Relaxed structures from a DFT study of these cases, among others:
- tricarbonyl(2,3-dimethylbutadiene)ruthenium adsorbed on a full inhibitor layer of ethanol (bound by EtOH → C2H5O* + ½ H2; 5.7 per nm²) on bare Ru(0001)
- the reaction Ru(dmbd)(CO)3 → Ru(dmbd)(CO)2* + CO* (Ru(dmbd)(CO)3 = tricarbonyl(2,3-dimethylbutadiene)ruthenium) at a full inhibitor layer of ethanol (bound by EtOH → C2H5O* + ½ H2; 5.7 per nm²) on bare Ru(0001)
- the reaction Ru(dmbd)(CO)3 → C9H9O3Ru* + H* (by C-H scission; Ru(dmbd)(CO)3 = tricarbonyl(2,3-dimethylbutadiene)ruthenium) at a full inhibitor layer of ethanol (bound by EtOH → C2H5O* + ½ H2; 5.7 per nm²) on bare Ru(0001)
- the reaction [C2H5O]* + Ru(dmbd)(CO)3 → [C2H5O]Ru(dmbd)(CO)2* + CO (Ru(dmbd)(CO)3 = tricarbonyl(2,3-dimethylbutadiene)ruthenium) at a full inhibitor layer of ethanol (bound by EtOH → C2H5O* + ½ H2; 5.7 per nm²) on bare Ru(0001)
- tricarbonyl(2,3-dimethylbutadiene)ruthenium adsorbed on a full inhibitor layer of ethanol (bound by EtOH → C2H5O* + ½ H2; 5.7 per nm²), less one molecule per cell, on bare Ru(0001)
- the reaction [C2H5O]* + Ru(dmbd)(CO)3 → [C2H5O]Ru(dmbd)(CO)2* + CO (Ru(dmbd)(CO)3 = tricarbonyl(2,3-dimethylbutadiene)ruthenium) at a full inhibitor layer of ethanol (bound by EtOH → C2H5O* + ½ H2; 5.7 per nm²), less one molecule per cell, on bare Ru(0001)
- the reaction Ru(dmbd)(CO)3 → Ru(dmbd)(CO)2* + CO* (Ru(dmbd)(CO)3 = tricarbonyl(2,3-dimethylbutadiene)ruthenium) at a full inhibitor layer of ethanol (bound by EtOH → C2H5O* + ½ H2; 5.7 per nm²), less one molecule per cell, on bare Ru(0001)
- the reaction Ru(dmbd)(CO)3 → Ru(dmbd)(CO)3* (between the inhibitors; Ru(dmbd)(CO)3 = tricarbonyl(2,3-dimethylbutadiene)ruthenium) at a full inhibitor layer of ethanol (bound by EtOH → C2H5O* + ½ H2; 5.7 per nm²), less one molecule per cell, on bare Ru(0001)

They can include metastable forms and reference structures, such as a clean host or a free molecule. Learned potentials proposed many of the starting structures, and made any amorphous part.

A slab (C27H55O12Ru101), relaxed in r2SCAN+rVV10 with the first 50 atoms held:
195
Lattice="13.485 0 0 -6.7425 11.6784 0 0 0 30" pbc="T T F"
Ru 0 1.557 6
Ru 2.697 1.557 6
Ru 5.394 1.557 6
Ru 8.091 1.557 6
Ru 10.788 1.557 6
Ru -1.349 3.893 6
Ru 1.348 3.893 6
Ru 4.045 3.893 6
Ru 6.742 3.893 6
Ru 9.439 3.893 6
Ru -2.697 6.229 6
Ru 0 6.229 6
Ru 2.697 6.229 6
Ru 5.394 6.229 6
Ru 8.091 6.229 6
Ru -4.046 8.564 6
Ru -1.349 8.564 6
Ru 1.348 8.564 6
Ru 4.045 8.564 6
Ru 6.742 8.564 6
Ru -5.394 10.9 6
Ru -2.697 10.9 6
Ru 0 10.9 6
Ru 2.697 10.9 6
Ru 5.394 10.9 6
Ru 1.348 0.779 8.126
Ru 4.045 0.779 8.126
Ru 6.742 0.779 8.126
Ru 9.439 0.779 8.126
Ru 12.136 0.779 8.126
Ru 0 3.114 8.126
Ru 2.697 3.114 8.126
Ru 5.394 3.114 8.126
Ru 8.091 3.114 8.126
Ru 10.788 3.114 8.126
Ru -1.349 5.45 8.126
Ru 1.348 5.45 8.126
Ru 4.045 5.45 8.126
Ru 6.742 5.45 8.126
Ru 9.439 5.45 8.126
Ru -2.697 7.786 8.126
Ru 0 7.786 8.126
Ru 2.697 7.786 8.126
Ru 5.394 7.786 8.126
Ru 8.091 7.786 8.126
Ru -4.046 10.121 8.126
Ru -1.349 10.121 8.126
Ru 1.348 10.121 8.126
Ru 4.045 10.121 8.126
Ru 6.742 10.121 8.126
Ru 0.017 1.548 10.247
Ru 2.679 1.547 10.246
Ru -1.35 3.907 10.248
Ru 4.054 3.904 10.244
Ru 0.004 6.226 10.223
Ru 8.105 6.239 10.244
Ru -4.052 8.55 10.241
Ru -1.334 8.567 10.246
Ru 6.744 8.56 10.22
Ru -0.009 10.898 10.247
Ru 2.711 10.891 10.242
Ru 10.778 1.55 10.25
Ru 5.4 1.555 10.253
Ru 8.09 1.571 10.257
Ru 1.354 3.899 10.278
Ru 6.742 3.877 10.254
Ru 9.44 3.888 10.25
Ru -2.691 6.216 10.274
Ru 2.701 6.217 10.272
Ru 5.387 6.221 10.274
Ru 1.344 8.565 10.267
Ru 4.05 8.57 10.266
Ru -5.398 10.915 10.283
Ru -2.691 10.908 10.252
Ru 5.389 10.895 10.282
Ru 4.048 0.822 12.3
Ru 6.777 0.753 12.307
Ru 9.397 0.764 12.305
Ru 12.124 0.814 12.293
Ru -0.032 3.095 12.287
Ru 2.749 3.115 12.295
Ru 5.355 3.098 12.312
Ru 10.836 3.088 12.301
Ru 8.106 3.16 12.323
Ru 6.759 5.417 12.293
Ru 9.421 5.423 12.3
Ru -1.324 5.474 12.316
Ru 1.345 5.457 12.327
Ru 4.04 5.469 12.304
Ru -2.724 7.816 12.285
Ru 0.012 7.756 12.305
Ru 2.729 7.769 12.305
Ru 5.409 7.768 12.303
Ru 8.051 7.796 12.3
Ru -4.001 10.106 12.284
Ru -1.383 10.083 12.316
Ru 1.311 10.149 12.284
Ru 6.739 10.077 12.295
Ru 1.342 0.761 12.385
Ru 4.014 10.107 12.376
O -1.341 2.379 13.845
O 6.72 8.496 13.846
O 4.022 2.372 13.874
O 8.234 4.639 13.914
O 0.01 6.275 13.855
O -2.693 9.298 13.856
O 1.328 11.674 13.856
O 1.375 0.849 14.37
H 3.193 7.988 14.412
O 3.907 9.948 14.388
H 1.975 9.258 14.686
C 3.03 9.009 14.9
H -5.263 10.55 14.929
H 6.596 11.223 14.892
H 4.093 4.731 15.079
H -3.156 5.938 15.052
C -5.841 11.464 15.15
H 6.65 6.224 15.179
H 6.344 1.391 15.27
C -1.358 2.496 15.263
C 3.86 2.605 15.274
C 8.689 4.568 15.261
C 0.081 6.393 15.278
H 5.041 6.919 15.306
C 6.625 8.373 15.266
C -2.676 9.284 15.275
C 1.202 11.649 15.273
H 10.148 1.703 15.433
H 9.352 3.701 15.354
H 5.59 3.871 15.444
H 2.066 5.61 15.443
H -3.208 11.353 15.389
H 7.933 2.103 15.526
H 2.787 2.599 15.487
H -1.623 3.532 15.511
H 8.813 6.708 15.527
H 0.381 7.421 15.514
H 0.595 10.778 15.539
H -1.473 11.043 15.485
H 11.41 0.488 15.601
H -0.339 2.305 15.612
H 0.797 4.383 15.563
C 6.073 7.022 15.649
H -1.883 8.598 15.599
H -3.637 8.88 15.618
H 5.976 9.181 15.616
C 4.519 3.907 15.661
C 9.431 5.82 15.667
H -0.927 6.229 15.677
H 7.626 8.524 15.684
H 2.203 11.506 15.691
C 7.307 1.245 15.766
H 4.313 1.766 15.814
C 1.071 5.402 15.843
C -2.453 10.68 15.799
C 11.14 1.517 15.851
H 7.819 4.402 15.91
C 3.188 8.828 16.404
C 1.006 0.094 16.637
H 4.373 4.118 16.724
H 9.716 5.754 16.72
H 6.103 6.89 16.735
H 4.209 8.561 16.67
H 7.151 1.207 16.848
H 2.517 8.043 16.763
H 2.024 0.386 16.899
H 0.334 0.902 16.929
H 11.09 1.624 16.938
H 1.105 5.473 16.934
H 2.93 9.758 16.916
H -2.507 10.704 16.892
H -6.001 10.884 17.219
O 0.071 9.291 17.613
O -1.499 4.79 18.025
O -4.534 8.267 18.087
C -0.653 8.615 18.187
C -1.642 5.846 18.446
C -3.498 7.977 18.484
Ru -1.812 7.559 19.284
H 0.343 6.196 20.658
H -2.8 9.878 20.7
C -0.312 7.047 20.812
C -2.06 9.097 20.837
H 0.205 7.951 21.11
H -1.082 9.462 21.124
H -1.338 4.636 21.309
C -1.62 6.757 21.335
C -2.544 7.843 21.35
H -4.595 8.452 21.343
H 10.466 5.114 21.572
H 9.101 6.716 21.593
C -1.983 5.374 21.785
C -3.964 7.697 21.811
H -1.833 5.291 22.866
H -4.016 7.852 22.893

A slab (C27H55O12Ru101), relaxed in r2SCAN+rVV10 with the first 50 atoms held:
195
Lattice="13.485 0 0 -6.7425 11.6784 0 0 0 30" pbc="T T F"
Ru 0 1.557 6
Ru 2.697 1.557 6
Ru 5.394 1.557 6
Ru 8.091 1.557 6
Ru 10.788 1.557 6
Ru -1.349 3.893 6
Ru 1.348 3.893 6
Ru 4.045 3.893 6
Ru 6.742 3.893 6
Ru 9.439 3.893 6
Ru -2.697 6.229 6
Ru 0 6.229 6
Ru 2.697 6.229 6
Ru 5.394 6.229 6
Ru 8.091 6.229 6
Ru -4.046 8.564 6
Ru -1.349 8.564 6
Ru 1.348 8.564 6
Ru 4.045 8.564 6
Ru 6.742 8.564 6
Ru -5.394 10.9 6
Ru -2.697 10.9 6
Ru 0 10.9 6
Ru 2.697 10.9 6
Ru 5.394 10.9 6
Ru 1.348 0.779 8.126
Ru 4.045 0.779 8.126
Ru 6.742 0.779 8.126
Ru 9.439 0.779 8.126
Ru 12.136 0.779 8.126
Ru 0 3.114 8.126
Ru 2.697 3.114 8.126
Ru 5.394 3.114 8.126
Ru 8.091 3.114 8.126
Ru 10.788 3.114 8.126
Ru -1.349 5.45 8.126
Ru 1.348 5.45 8.126
Ru 4.045 5.45 8.126
Ru 6.742 5.45 8.126
Ru 9.439 5.45 8.126
Ru -2.697 7.786 8.126
Ru 0 7.786 8.126
Ru 2.697 7.786 8.126
Ru 5.394 7.786 8.126
Ru 8.091 7.786 8.126
Ru -4.046 10.121 8.126
Ru -1.349 10.121 8.126
Ru 1.348 10.121 8.126
Ru 4.045 10.121 8.126
Ru 6.742 10.121 8.126
Ru 0.017 1.548 10.247
Ru 2.68 1.548 10.245
Ru -1.35 3.907 10.247
Ru 4.055 3.904 10.244
Ru 0.005 6.226 10.222
Ru 8.105 6.238 10.245
Ru -4.052 8.55 10.239
Ru -1.334 8.566 10.246
Ru 6.744 8.56 10.22
Ru -0.009 10.898 10.248
Ru 2.71 10.891 10.242
Ru 10.777 1.55 10.251
Ru 5.401 1.555 10.254
Ru 8.09 1.571 10.259
Ru 1.355 3.899 10.277
Ru 6.743 3.877 10.255
Ru 9.44 3.887 10.251
Ru -2.691 6.215 10.273
Ru 2.701 6.217 10.272
Ru 5.388 6.221 10.275
Ru 1.344 8.564 10.267
Ru 4.05 8.57 10.266
Ru -5.398 10.915 10.282
Ru -2.691 10.908 10.251
Ru 5.389 10.895 10.282
Ru 4.048 0.822 12.3
Ru 6.777 0.753 12.308
Ru 9.396 0.763 12.306
Ru 12.124 0.813 12.293
Ru -0.032 3.095 12.285
Ru 2.75 3.115 12.295
Ru 5.355 3.098 12.313
Ru 10.836 3.088 12.302
Ru 8.107 3.16 12.326
Ru 6.762 5.417 12.295
Ru 9.421 5.423 12.301
Ru -1.325 5.473 12.315
Ru 1.346 5.456 12.326
Ru 4.04 5.469 12.305
Ru -2.725 7.814 12.283
Ru 0.012 7.755 12.304
Ru 2.73 7.769 12.305
Ru 5.411 7.769 12.303
Ru 8.052 7.796 12.3
Ru -4 10.105 12.282
Ru -1.382 10.082 12.316
Ru 1.31 10.147 12.285
Ru 6.74 10.077 12.296
Ru 1.343 0.762 12.384
Ru 4.014 10.11 12.374
O -1.339 2.382 13.844
O 6.719 8.501 13.849
O 4.022 2.375 13.875
O 8.237 4.649 13.918
O 0.012 6.274 13.852
O -2.703 9.294 13.852
O 1.323 11.669 13.864
O 1.377 0.859 14.366
H 3.215 8 14.413
O 3.901 9.967 14.388
H 1.978 9.251 14.682
C 3.037 9.018 14.9
H -5.286 10.562 14.932
H 6.583 11.256 14.898
H 4.093 4.74 15.063
H -3.164 5.981 15.069
H 6.621 6.24 15.199
C -5.851 11.483 15.152
H 6.331 1.375 15.299
C -1.355 2.52 15.26
C 3.858 2.617 15.273
C 8.682 4.606 15.272
C 0.096 6.415 15.272
H 5.015 6.946 15.301
C 6.609 8.389 15.269
C -2.744 9.299 15.269
H -3.185 11.391 15.297
C 1.217 11.664 15.281
H 10.147 1.743 15.445
H 9.352 3.747 15.385
H 5.588 3.883 15.442
H 2.078 5.622 15.437
H 7.915 2.122 15.468
H 2.785 2.611 15.485
H -1.614 3.56 15.492
H 8.788 6.752 15.477
H 0.405 7.445 15.483
H -1.476 11.011 15.534
H 11.403 0.521 15.627
H -0.337 2.328 15.611
H 0.803 4.405 15.584
H -1.995 8.585 15.637
H -3.73 8.939 15.581
H 5.964 9.205 15.605
H 0.621 10.788 15.572
C 4.516 3.921 15.653
C 9.407 5.874 15.663
H -0.908 6.268 15.686
C 6.042 7.045 15.655
H 7.606 8.536 15.699
H 2.224 11.536 15.689
C 7.315 1.261 15.761
H 4.31 1.782 15.82
C 1.084 5.428 15.846
C -2.492 10.696 15.779
C 11.139 1.555 15.863
H 7.807 4.442 15.914
C 3.194 8.839 16.405
C 1.006 0.118 16.637
H 4.365 4.14 16.715
H 9.667 5.846 16.725
H 6.058 6.921 16.743
H 2.611 7.98 16.743
H 4.234 8.677 16.68
H 7.204 1.26 16.85
H 2.028 0.407 16.891
H 0.341 0.931 16.931
H 11.092 1.679 16.949
H 1.124 5.51 16.936
H 2.836 9.729 16.929
H -2.641 10.75 16.86
H -0.475 8.994 17.234
H -5.999 10.913 17.226
H 0.72 7.809 17.917
O -1.536 4.686 17.986
C -0.119 8.464 18.112
O -4.038 8.675 18.225
C -1.566 5.712 18.496
H -1.116 10.899 18.486
C -3.095 8.194 18.666
Ru -1.533 7.386 19.419
C -0.204 9.171 19.359
C -0.609 10.614 19.407
H 1.139 6.769 19.541
H 0.288 11.237 19.489
C 0.444 7.039 20.328
H -1.256 10.851 20.25
C 0.087 8.415 20.531
C -2.479 6.846 20.986
H 0.525 6.425 21.218
C -0.013 8.993 21.91
O -3.014 6.532 21.951
H -0.806 9.732 22.005
H 0.932 9.482 22.168
H -0.183 8.206 22.644

A slab (C27H55O12Ru101), relaxed in r2SCAN+rVV10 with the first 50 atoms held:
195
Lattice="13.485 0 0 -6.7425 11.6784 0 0 0 30" pbc="T T F"
Ru 0 1.557 6
Ru 2.697 1.557 6
Ru 5.394 1.557 6
Ru 8.091 1.557 6
Ru 10.788 1.557 6
Ru -1.349 3.893 6
Ru 1.348 3.893 6
Ru 4.045 3.893 6
Ru 6.742 3.893 6
Ru 9.439 3.893 6
Ru -2.697 6.229 6
Ru 0 6.229 6
Ru 2.697 6.229 6
Ru 5.394 6.229 6
Ru 8.091 6.229 6
Ru -4.046 8.564 6
Ru -1.349 8.564 6
Ru 1.348 8.564 6
Ru 4.045 8.564 6
Ru 6.742 8.564 6
Ru -5.394 10.9 6
Ru -2.697 10.9 6
Ru 0 10.9 6
Ru 2.697 10.9 6
Ru 5.394 10.9 6
Ru 1.348 0.779 8.126
Ru 4.045 0.779 8.126
Ru 6.742 0.779 8.126
Ru 9.439 0.779 8.126
Ru 12.136 0.779 8.126
Ru 0 3.114 8.126
Ru 2.697 3.114 8.126
Ru 5.394 3.114 8.126
Ru 8.091 3.114 8.126
Ru 10.788 3.114 8.126
Ru -1.349 5.45 8.126
Ru 1.348 5.45 8.126
Ru 4.045 5.45 8.126
Ru 6.742 5.45 8.126
Ru 9.439 5.45 8.126
Ru -2.697 7.786 8.126
Ru 0 7.786 8.126
Ru 2.697 7.786 8.126
Ru 5.394 7.786 8.126
Ru 8.091 7.786 8.126
Ru -4.046 10.121 8.126
Ru -1.349 10.121 8.126
Ru 1.348 10.121 8.126
Ru 4.045 10.121 8.126
Ru 6.742 10.121 8.126
Ru 2.68 1.545 10.235
Ru 10.786 1.576 10.243
Ru 1.332 3.894 10.241
Ru 4.053 3.894 10.23
Ru 9.453 3.875 10.213
Ru 2.701 6.227 10.216
Ru -1.34 8.558 10.219
Ru 6.732 8.568 10.19
Ru -2.691 10.905 10.235
Ru 0 10.9 10.247
Ru 2.698 10.892 10.239
Ru 0.014 1.555 10.267
Ru 5.408 1.562 10.258
Ru 8.086 1.56 10.253
Ru -1.369 3.901 10.261
Ru 6.75 3.884 10.253
Ru -2.678 6.21 10.299
Ru -0.01 6.223 10.254
Ru 5.413 6.225 10.275
Ru 8.095 6.227 10.269
Ru -4.058 8.54 10.26
Ru 1.365 8.582 10.269
Ru 4.047 8.564 10.263
Ru -5.399 10.905 10.268
Ru 5.393 10.899 10.259
Ru 6.756 0.72 12.332
Ru 4.051 0.761 12.263
Ru 9.475 0.82 12.259
Ru 12.133 0.767 12.273
Ru 0.052 3.087 12.293
Ru 2.73 3.092 12.268
Ru 5.31 3.115 12.302
Ru 8.051 3.174 12.323
Ru 6.748 5.35 12.349
Ru 9.487 5.433 12.349
Ru 1.416 5.477 12.263
Ru 4.028 5.467 12.275
Ru 0.026 7.814 12.287
Ru 2.711 7.753 12.283
Ru 5.44 7.792 12.29
Ru -4.003 10.121 12.275
Ru -1.389 10.118 12.272
Ru 4.031 10.105 12.348
Ru 6.741 10.069 12.272
Ru 1.326 10.212 12.305
Ru 1.327 0.746 12.373
Ru 8.077 7.755 12.428
Ru -2.717 7.861 12.369
Ru -1.29 5.478 12.531
Ru 10.787 3.148 12.568
C 9.33 6.902 13.705
O 6.726 8.562 13.844
O 10.473 1.545 13.909
O 2.688 6.073 13.863
O -2.687 9.44 13.89
O 3.9 3.1 14.002
C -1.339 3.808 14.023
O 0.945 11.348 14.037
O 7.556 4.266 14.108
C -0.974 6.608 14.165
O 1.27 0.654 14.339
O -0.346 3.095 14.348
O 4.012 10.139 14.337
H 3.482 1.09 14.385
O -0.245 7.547 14.47
H 2.456 8.802 14.637
H 12.728 0.796 14.708
H 6.497 2.594 14.654
H 6.627 10.843 14.672
H -0.735 10.462 14.816
C 3.874 1.999 14.893
H 5.645 4.124 14.861
O 9.531 6.765 14.913
H 4.07 8.167 14.919
C 0.117 0.19 14.99
C 6.613 3.635 14.985
C 3.454 9.071 15.044
H 8.849 1.147 15.076
C 9.763 1.738 15.146
H 1.935 4.622 15.078
Ru -2.18 5.299 15.057
C 0.279 10.717 15.126
H 4.895 1.776 15.215
H 9.496 2.794 15.207
C 2.291 5.652 15.171
H 5.655 6.67 15.24
C 6.766 8.49 15.274
C -2.771 9.34 15.313
H 1.451 6.291 15.449
H 0.79 9.774 15.351
H 7.383 6.438 15.494
H -3.545 8.613 15.54
H -3.99 11.083 15.492
H 7.741 8.874 15.596
H 5.99 9.166 15.642
C 6.537 7.076 15.737
H -1.82 8.929 15.669
H 1.99 2.54 15.762
H 4.228 5.098 15.923
H -2.288 11.374 15.867
C -3.1 10.656 15.956
C 3 2.296 16.091
H 10.88 0.239 16.156
H 6.498 0.869 16.155
H 0.281 4.617 16.2
C 3.384 5.725 16.208
C 10.611 1.283 16.302
H 11.529 1.867 16.371
H 3.735 6.741 16.366
C 0.245 11.594 16.361
C 0.269 0.229 16.503
C 6.952 3.627 16.461
C -0.762 4.613 16.477
C 3.306 9.403 16.521
H 2.695 10.295 16.65
H 7.989 0.126 16.739
H 2.941 1.426 16.745
H 3.424 3.125 16.658
H 7.857 3.066 16.688
H 9.01 4.821 16.677
H -1.091 3.648 16.849
C 10.076 4.701 16.772
H 6.363 7.057 16.818
H -5.601 11.339 16.825
H 0.375 1.256 16.859
H 7.037 4.635 16.868
H 6.12 3.139 16.981
H 10.421 3.702 17.008
H -0.72 7.916 17.042
H 4.279 9.589 16.985
H -3.298 10.499 17.022
H 6.13 11.47 16.974
C -1.29 5.816 17.055
H 2.822 8.58 17.053
H 10.059 1.381 17.243
H 2.989 5.351 17.158
C -2.69 5.83 17.244
H 0.62 6.786 17.202
H -0.314 11.088 17.153
H 9.11 7.142 17.295
C -0.418 6.962 17.474
H -2.841 7.947 17.687
C -3.408 7.023 17.782
H -0.465 7.063 18.563
H -3.595 6.855 18.849

A slab (C27H55O12Ru101), relaxed in r2SCAN+rVV10 with the first 50 atoms held:
195
Lattice="13.485 0 0 -6.7425 11.6784 0 0 0 30" pbc="T T F"
Ru 0 1.557 6
Ru 2.697 1.557 6
Ru 5.394 1.557 6
Ru 8.091 1.557 6
Ru 10.788 1.557 6
Ru -1.349 3.893 6
Ru 1.348 3.893 6
Ru 4.045 3.893 6
Ru 6.742 3.893 6
Ru 9.439 3.893 6
Ru -2.697 6.229 6
Ru 0 6.229 6
Ru 2.697 6.229 6
Ru 5.394 6.229 6
Ru 8.091 6.229 6
Ru -4.046 8.564 6
Ru -1.349 8.564 6
Ru 1.348 8.564 6
Ru 4.045 8.564 6
Ru 6.742 8.564 6
Ru -5.394 10.9 6
Ru -2.697 10.9 6
Ru 0 10.9 6
Ru 2.697 10.9 6
Ru 5.394 10.9 6
Ru 1.348 0.779 8.126
Ru 4.045 0.779 8.126
Ru 6.742 0.779 8.126
Ru 9.439 0.779 8.126
Ru 12.136 0.779 8.126
Ru 0 3.114 8.126
Ru 2.697 3.114 8.126
Ru 5.394 3.114 8.126
Ru 8.091 3.114 8.126
Ru 10.788 3.114 8.126
Ru -1.349 5.45 8.126
Ru 1.348 5.45 8.126
Ru 4.045 5.45 8.126
Ru 6.742 5.45 8.126
Ru 9.439 5.45 8.126
Ru -2.697 7.786 8.126
Ru 0 7.786 8.126
Ru 2.697 7.786 8.126
Ru 5.394 7.786 8.126
Ru 8.091 7.786 8.126
Ru -4.046 10.121 8.126
Ru -1.349 10.121 8.126
Ru 1.348 10.121 8.126
Ru 4.045 10.121 8.126
Ru 6.742 10.121 8.126
Ru 0.013 1.568 10.239
Ru 2.695 1.554 10.238
Ru 5.405 1.565 10.247
Ru 10.784 1.568 10.247
Ru -1.351 3.892 10.236
Ru 1.342 3.889 10.25
Ru 4.053 3.902 10.232
Ru 6.744 3.883 10.243
Ru 9.451 3.884 10.239
Ru 0.006 6.231 10.239
Ru 2.701 6.23 10.214
Ru -4.061 8.541 10.24
Ru -1.357 8.556 10.247
Ru 6.732 8.576 10.206
Ru -2.696 10.897 10.24
Ru 8.091 1.557 10.255
Ru -2.688 6.228 10.264
Ru 5.409 6.229 10.261
Ru 8.089 6.246 10.255
Ru 1.368 8.587 10.276
Ru 4.046 8.569 10.265
Ru -5.403 10.888 10.266
Ru 0 10.894 10.26
Ru 2.697 10.903 10.264
Ru 5.39 10.892 10.257
Ru 4.037 0.756 12.248
Ru 6.761 0.73 12.321
Ru 1.36 0.757 12.296
Ru 9.493 0.848 12.293
Ru 12.214 0.754 12.259
Ru 0.032 3.106 12.301
Ru 2.729 3.084 12.287
Ru 5.312 3.105 12.304
Ru 8.029 3.168 12.32
Ru 6.733 5.35 12.331
Ru 1.415 5.468 12.272
Ru 4.029 5.49 12.275
Ru 9.478 5.457 12.331
Ru 0.043 7.799 12.297
Ru 2.717 7.762 12.295
Ru 5.423 7.793 12.276
Ru -3.982 10.109 12.291
Ru -1.395 10.131 12.281
Ru 1.317 10.207 12.34
Ru -1.303 5.475 12.364
Ru 8.094 7.75 12.441
Ru 4.011 10.103 12.373
Ru 6.743 10.163 12.415
Ru 10.757 3.106 12.469
Ru -2.636 7.769 12.567
C 9.048 6.761 13.83
O 6.695 8.562 13.789
O 0.035 0.129 13.876
C -1.477 4.04 13.891
O 2.688 6.045 13.877
O -2.746 9.438 13.904
O 10.282 1.751 14.029
O 3.962 2.979 14.005
C -1.309 6.961 14.03
O 7.468 4.3 14.062
O 0.805 11.455 14.054
O -0.513 3.342 14.333
O 4.213 10.072 14.336
O -0.31 7.604 14.436
H 3.106 1.243 14.716
Ru -2.479 5.604 14.722
H -1.06 10.952 14.771
H 4.867 1.343 14.887
H 2.572 8.965 14.945
C 3.934 1.919 14.962
H 8.489 1.878 15.026
H 6.406 2.8 15.004
H 5.662 4.389 15.044
H 12.186 1.006 15.14
C 6.62 3.867 15.128
H 1.876 4.646 15.14
O 9.065 6.632 15.066
C -0.014 10.928 15.097
C 13.113 0.445 15.224
C 9.531 2.183 15.164
H 9.553 3.279 15.205
C 2.606 5.462 15.193
H 6.533 6.373 15.198
H 4.954 7.178 15.231
C 6.636 8.497 15.223
C 3.163 9.851 15.242
H 2.475 10.7 15.206
C -2.85 9.292 15.325
H 0.253 9.876 15.256
H 1.036 2.054 15.351
H 3.579 5.018 15.413
H -4.593 10.524 15.354
H -3.307 8.326 15.53
H 6.054 9.357 15.545
C 5.976 7.207 15.62
H 7.659 8.562 15.599
H -1.837 9.273 15.724
H 6.145 11.183 15.729
H 1.318 7.007 15.934
C -3.673 10.394 15.93
H -3.134 11.338 15.939
C 0.668 1.24 15.974
H -0.218 5.127 16.163
C 2.219 6.476 16.236
H 10.141 0.505 16.346
H 1.503 0.629 16.307
H 6.631 1.081 16.257
C 6.879 0.026 16.39
C 10.091 1.587 16.433
C 3.768 2.442 16.376
C -1.265 4.948 16.381
H 3.016 7.199 16.396
H 2.818 2.963 16.494
C 7.243 4.136 16.484
H 7.692 5.126 16.507
H 11.095 1.962 16.64
H 4.576 3.125 16.637
H -1.506 3.906 16.551
H 8.019 3.417 16.736
H 5.954 7.1 16.708
H -0.585 7.552 16.658
C 3.675 9.671 16.664
H 4.275 8.77 16.776
H 1.153 11.638 16.778
H 0.202 1.686 16.857
C -2.027 5.966 16.972
H -3.94 10.141 16.961
H 4.287 10.52 16.975
H 3.788 1.611 17.085
H -0.542 11.289 17.142
H 2.027 5.967 17.185
H 9.029 7.332 17.239
H 9.453 1.837 17.283
H 6.477 4.086 17.264
C -1.349 7.254 17.372
H 2.826 9.596 17.351
H -2.048 8.077 17.499
C -3.223 5.643 17.796
C 9.302 6.756 18.123
H 10.815 3.642 18.236
H -0.866 7.094 18.344
C 10.097 4.44 18.36
H 8.393 6.356 18.573
H -3.738 7.448 18.844
H 9.232 4.233 18.98
